Relaxed structures: P42/ncm AuI(001) on Pnma SrCaGe(100)

5 cells of AuI(001) on 2 of SrCaGe(100), with [2-10] along [001]; the film is strained by +2.9% and −4.7% in the plane and +1.2% along its normal. The learned potential PET-MAD placed the film on the substrate, for up to three pairs of terminations. DFT then relaxed up to 6 Å on each side of the interface, with the rest of the substrate held and the rest of the film rigid, and the same atoms of each slab alone.

The interface (30 Au, 24 Ca, 24 Ge, 30 I and 24 Sr atoms), relaxed in r2SCAN+rVV10:
132
Lattice="0 9.1155 0 -9.8453 0 0 0 0 57.6" pbc="T T F"
Sr -8.614 7.435 6.72
Sr -3.692 7.435 6.72
Ca -8.618 3.66 7.362
Ca -3.696 3.66 7.362
Ge -6.154 5.596 7.945
Ge -1.232 5.596 7.945
Ge -8.615 0.964 8.561
Ge -3.692 0.964 8.561
Ca -6.151 8.568 9.126
Ca -1.228 8.568 9.126
Sr -6.152 2.925 10.081
Sr -1.229 2.925 10.081
Sr -8.614 6.218 10.463
Sr -3.691 6.218 10.463
Ca -8.615 0.674 11.543
Ca -3.692 0.674 11.543
Ge -6.153 8.149 12.168
Ge -1.231 8.149 12.168
Ge -8.615 3.591 12.441
Ge -3.692 3.591 12.441
Ca -6.153 5.234 13.132
Ca -1.231 5.234 13.132
Sr -6.153 1.632 14.153
Sr -1.231 1.632 14.153
Sr -8.615 7.484 14.501
Sr -3.692 7.484 14.501
Ca -8.615 3.881 15.522
Ca -3.692 3.881 15.522
Ge -6.153 5.525 16.213
Ge -1.231 5.525 16.213
Ge -8.615 0.967 16.485
Ge -3.692 0.967 16.485
Ca -6.153 8.439 17.177
Ca -1.231 8.439 17.177
Sr -6.153 2.926 18.197
Sr -1.231 2.926 18.197
Sr -8.615 6.189 18.546
Sr -3.692 6.189 18.546
Ca -8.615 0.677 19.566
Ca -3.692 0.677 19.566
Ge -6.153 8.149 20.258
Ge -1.231 8.149 20.258
Ge -8.615 3.591 20.53
Ge -3.692 3.591 20.53
Ca -6.153 5.234 21.221
Ca -1.231 5.234 21.221
Sr -6.153 1.632 22.242
Sr -1.231 1.632 22.242
Sr -8.615 7.484 22.59
Sr -3.692 7.484 22.59
Ca -8.615 3.881 23.611
Ca -3.692 3.881 23.611
Ge -6.153 5.525 24.302
Ge -1.231 5.525 24.302
Ge -8.615 0.967 24.575
Ge -3.692 0.967 24.575
Ca -6.186 8.448 25.116
Ca -1.211 8.473 25.252
Sr -1.254 2.925 26.273
Sr -5.955 2.76 26.383
Sr -3.557 6.312 26.588
Sr -8.601 6.28 26.65
Ca -8.641 0.674 27.765
Ge -5.936 8.406 28.009
Ge -1.062 7.961 28.175
Ge -3.653 3.685 28.349
Ca -3.314 0.677 28.412
Ge -8.343 3.681 28.353
Ca -1.273 5.194 29.446
Ca -5.743 5.55 29.403
I -7.211 8.091 30.514
Sr -6.245 2.072 30.57
I -9.429 2.851 30.788
Sr -0.544 8.769 31.295
I -3.288 1.584 31.619
I -2.68 6.353 31.956
I -6.201 4.724 32.394
Au -6.921 0.58 33.413
Au -1.639 4.425 33.428
Au -4.27 0.129 33.636
Au -9.401 1.463 33.908
Au -8.9 7.944 34.16
Au -1.646 8.722 34.236
Au -6.584 3.098 34.625
Au -9.282 3.932 34.862
Au -1.798 2.404 35.086
Au -7.184 5.949 35.074
I -5.081 7.579 35.527
I -4.048 3.74 35.865
I -9.59 6.195 36.359
I -7.749 1.973 36.751
I -2.01 0.343 36.902
I -4.789 1.37 39.351
I -0.851 3.193 39.351
I -6.758 5.016 39.351
I -2.82 6.839 39.351
I -8.727 8.662 39.351
Au -0.359 0.01 41.481
Au -3.314 0.92 41.486
Au -6.266 1.833 41.481
Au -9.221 2.743 41.486
Au -2.328 3.656 41.481
Au -5.283 4.566 41.486
Au -8.236 5.479 41.481
Au -1.345 6.39 41.486
Au -4.298 7.302 41.481
Au -7.252 8.213 41.486
I -1.835 0.467 43.615
I -7.742 2.29 43.615
I -3.804 4.113 43.615
I -9.711 5.936 43.615
I -5.773 7.759 43.615
I -4.795 1.381 46.375
I -0.856 3.204 46.375
I -6.764 5.027 46.375
I -2.825 6.85 46.375
I -8.733 8.673 46.375
Au -5.285 0.009 48.581
Au -8.24 0.926 48.583
Au -1.347 1.832 48.581
Au -4.301 2.749 48.583
Au -7.254 3.655 48.581
Au -0.363 4.572 48.583
Au -3.316 5.478 48.581
Au -6.271 6.395 48.583
Au -9.223 7.301 48.581
Au -2.332 8.218 48.583
I -1.842 0.471 50.791
I -7.749 2.294 50.791
I -3.811 4.117 50.791
I -9.718 5.94 50.791
I -5.78 7.763 50.791

The strained slab of P42/ncm AuI(001) alone (30 Au and 30 I atoms), relaxed in r2SCAN+rVV10:
60
Lattice="0 9.1155 0 -9.8453 0 0 0 0 32" pbc="T T F"
I -4.809 1.27 6.707
I -0.871 3.094 6.707
I -6.778 4.917 6.707
I -2.84 6.74 6.707
I -8.747 8.563 6.707
Au -8.253 0.812 8.903
Au -1.359 1.726 8.903
Au -4.315 2.635 8.903
Au -7.266 3.549 8.903
Au -0.377 4.458 8.903
Au -3.328 5.372 8.903
Au -6.284 6.281 8.903
Au -9.235 7.195 8.903
Au -2.346 8.105 8.903
Au -5.297 9.018 8.903
I -1.85 0.357 11.094
I -7.758 2.18 11.094
I -3.819 4.003 11.094
I -9.726 5.827 11.094
I -5.788 7.65 11.094
I -4.79 1.27 13.859
I -0.852 3.094 13.859
I -6.76 4.917 13.859
I -2.821 6.74 13.859
I -8.729 8.563 13.859
Au -3.315 0.821 15.995
Au -6.268 1.733 15.99
Au -9.222 2.644 15.995
Au -2.33 3.557 15.99
Au -5.284 4.467 15.995
Au -8.237 5.38 15.99
Au -1.346 6.29 15.995
Au -4.299 7.203 15.99
Au -7.253 8.113 15.995
Au -0.36 9.026 15.99
I -1.836 0.368 18.124
I -7.744 2.191 18.124
I -3.806 4.014 18.124
I -9.713 5.837 18.124
I -5.775 7.66 18.124
I -4.796 1.281 20.884
I -0.858 3.104 20.884
I -6.765 4.928 20.884
I -2.827 6.751 20.884
I -8.734 8.574 20.884
Au -8.241 0.826 23.091
Au -1.348 1.732 23.09
Au -4.303 2.65 23.091
Au -7.255 3.555 23.09
Au -0.365 4.473 23.091
Au -3.317 5.378 23.09
Au -6.272 6.296 23.091
Au -9.225 7.202 23.09
Au -2.334 8.119 23.091
Au -5.287 9.025 23.09
I -1.843 0.371 25.3
I -7.75 2.194 25.3
I -3.812 4.017 25.3
I -9.719 5.841 25.3
I -5.781 7.664 25.3
